Relaxed crystal structures

HfRhP (Pnma), relaxed in r2SCAN:
{"group": "Pnma", "cell": {"a": 6.451, "b": 3.768, "c": 7.378}, "sites": [["Hf", "4c", 0.0285, 0.25, 0.6801], ["Rh", "4c", 0.1445, 0.25, 0.0635], ["P", "4c", 0.257, 0.25, 0.3766]]}

ThRh2P2 (P4/nmm), relaxed in r2SCAN:
{"group": "P4/nmm", "origin": 2, "cell": {"a": 4.211, "c": 9.433}, "sites": [["Th", "2c", 0.25, 0.25, 0.2526], ["Rh", "2a", 0.75, 0.25, 0], ["Rh", "2c", 0.25, 0.25, 0.6093], ["P", "2b", 0.75, 0.25, 0.5], ["P", "2c", 0.25, 0.25, 0.8628]]}

Hf3Os2RhP3 (Amm2), relaxed in r2SCAN:
{"group": "Amm2", "cell": {"a": 3.869, "b": 11.015, "c": 6.343}, "sites": [["Hf", "2b", 0.5, 0, 0.583], ["Hf", "4e", 0.5, 0.2912, 0.7009], ["Rh", "2a", 0, 0, 0.2506], ["Os", "4d", 0, 0.1236, 0.8714], ["P", "4d", 0, 0.3325, -0.0024], ["P", "2b", 0.5, 0, -0.0052]]}

Hf2OsRhP2 (P21/m), relaxed in r2SCAN:
{"group": "P2_1/m", "cell": {"a": 6.428, "b": 3.825, "c": 7.323, "beta": 89.34}, "sites": [["Hf", "2e", 0.0221, 0.25, 0.6792], ["Hf", "2e", 0.5263, 0.25, 0.8234], ["Os", "2e", 0.152, 0.25, 0.0567], ["Rh", "2e", 0.6468, 0.25, 0.4353], ["P", "2e", 0.2633, 0.25, 0.3741], ["P", "2e", 0.7687, 0.25, 0.1206]]}

Th3RhIr2P3 (I41md), relaxed in r2SCAN:
{"group": "I4_1md", "cell": {"a": 4.077, "c": 43.288}, "sites": [["Th", "4a", 0, 0, 0], ["Th", "4a", 0, 0, 0.3334], ["Th", "4a", 0, 0, 0.6665], ["Rh", "4a", 0, 0, 0.1953], ["Ir", "4a", 0, 0, 0.5288], ["Ir", "4a", 0, 0, 0.8621], ["P", "4a", 0, 0, 0.1398], ["P", "4a", 0, 0, 0.4731], ["P", "4a", 0, 0, 0.8065]]}

Th3RhIr2P3 (P63/mmc), relaxed in r2SCAN:
{"group": "P6_3/mmc", "cell": {"a": 4.167, "c": 23.789}, "sites": [["Th", "2a", 0, 0, 0], ["Th", "4e", 0, 0, 0.1675], ["Rh", "2c", "1/3", "2/3", 0.25], ["Ir", "4f", "1/3", "2/3", 0.5804], ["P", "2d", "1/3", "2/3", 0.75], ["P", "4f", "1/3", "2/3", 0.0881]]}

Th3RhIr2P3 (P-3m1), relaxed in r2SCAN:
{"group": "P-3m1", "cell": {"a": 4.156, "c": 23.918}, "sites": [["Th", "1a", 0, 0, 0], ["Th", "1b", 0, 0, 0.5], ["Th", "2c", 0, 0, 0.1669], ["Th", "2c", 0, 0, 0.3329], ["Rh", "2d", "1/3", "2/3", 0.2457], ["Ir", "2d", "1/3", "2/3", 0.5795], ["Ir", "2d", "1/3", "2/3", 0.9116], ["P", "2d", "1/3", "2/3", 0.0785], ["P", "2d", "1/3", "2/3", 0.4107], ["P", "2d", "1/3", "2/3", 0.7449]]}

PaRhP (P-3m1), relaxed in r2SCAN:
{"group": "P-3m1", "cell": {"a": 4.057, "c": 7.735}, "sites": [["Pa", "1a", 0, 0, 0], ["Pa", "1b", 0, 0, 0.5], ["Rh", "2d", "1/3", "2/3", 0.2306], ["P", "2d", "1/3", "2/3", 0.7292]]}

PaOsP (P-3m1), relaxed in r2SCAN:
{"group": "P-3m1", "cell": {"a": 4.096, "c": 7.578}, "sites": [["Pa", "1a", 0, 0, 0], ["Pa", "1b", 0, 0, 0.5], ["Os", "2d", "1/3", "2/3", 0.2375], ["P", "2d", "1/3", "2/3", 0.732]]}

Pa3Os2RhP3 (P-6m2), relaxed in r2SCAN:
{"group": "P-6m2", "cell": {"a": 4.147, "c": 11.02}, "sites": [["Pa", "1b", 0, 0, 0.5], ["Pa", "2g", 0, 0, 0.1709], ["Rh", "1c", "1/3", "2/3", 0], ["Os", "2h", "1/3", "2/3", 0.3216], ["P", "1e", "2/3", "1/3", 0], ["P", "2i", "2/3", "1/3", 0.3393]]}

Pa3Os2RhP3 (P-6m2), relaxed in r2SCAN:
{"group": "P-6m2", "cell": {"a": 4.14, "c": 22.085}, "sites": [["Pa", "1a", 0, 0, 0], ["Pa", "2g", 0, 0, 0.1643], ["Pa", "2g", 0, 0, 0.335], ["Pa", "1b", 0, 0, 0.5], ["Os", "2h", "1/3", "2/3", 0.0752], ["Rh", "2h", "1/3", "2/3", 0.2425], ["Os", "2h", "1/3", "2/3", 0.4114], ["P", "2i", "2/3", "1/3", 0.0889], ["P", "2i", "2/3", "1/3", 0.254], ["P", "2i", "2/3", "1/3", 0.4197]]}

Pa3Os2RhP3 (I41md), relaxed in r2SCAN:
{"group": "I4_1md", "cell": {"a": 3.912, "c": 43.643}, "sites": [["Pa", "4a", 0, 0, 0], ["Pa", "4a", 0, 0, 0.332], ["Pa", "4a", 0, 0, 0.6634], ["Rh", "4a", 0, 0, 0.1915], ["Os", "4a", 0, 0, 0.5243], ["Os", "4a", 0, 0, 0.8589], ["P", "4a", 0, 0, 0.138], ["P", "4a", 0, 0, 0.4702], ["P", "4a", 0, 0, 0.805]]}

Pa3Os2RhP3 (P3m1), relaxed in r2SCAN:
{"group": "P3m1", "cell": {"a": 4.143, "c": 11.022}, "sites": [["Pa", "1a", 0, 0, 0], ["Pa", "1a", 0, 0, 0.328], ["Pa", "1a", 0, 0, 0.6706], ["Os", "1b", "1/3", "2/3", 0.1568], ["Rh", "1b", "1/3", "2/3", 0.4847], ["Os", "1b", "1/3", "2/3", 0.8199], ["P", "1c", "2/3", "1/3", 0.1753], ["P", "1c", "2/3", "1/3", 0.5083], ["P", "1c", "2/3", "1/3", 0.8433]]}

Pa3Os2RhP3 (P3m1), relaxed in PBEsol:
{"group": "P3m1", "cell": {"a": 4.128, "c": 10.797}, "sites": [["Pa", "1a", 0, 0, 0], ["Pa", "1a", 0, 0, 0.3289], ["Pa", "1a", 0, 0, 0.6701], ["Os", "1b", "1/3", "2/3", 0.1572], ["Rh", "1b", "1/3", "2/3", 0.4861], ["Os", "1b", "1/3", "2/3", 0.8211], ["P", "1c", "2/3", "1/3", 0.1757], ["P", "1c", "2/3", "1/3", 0.5086], ["P", "1c", "2/3", "1/3", 0.8435]]}
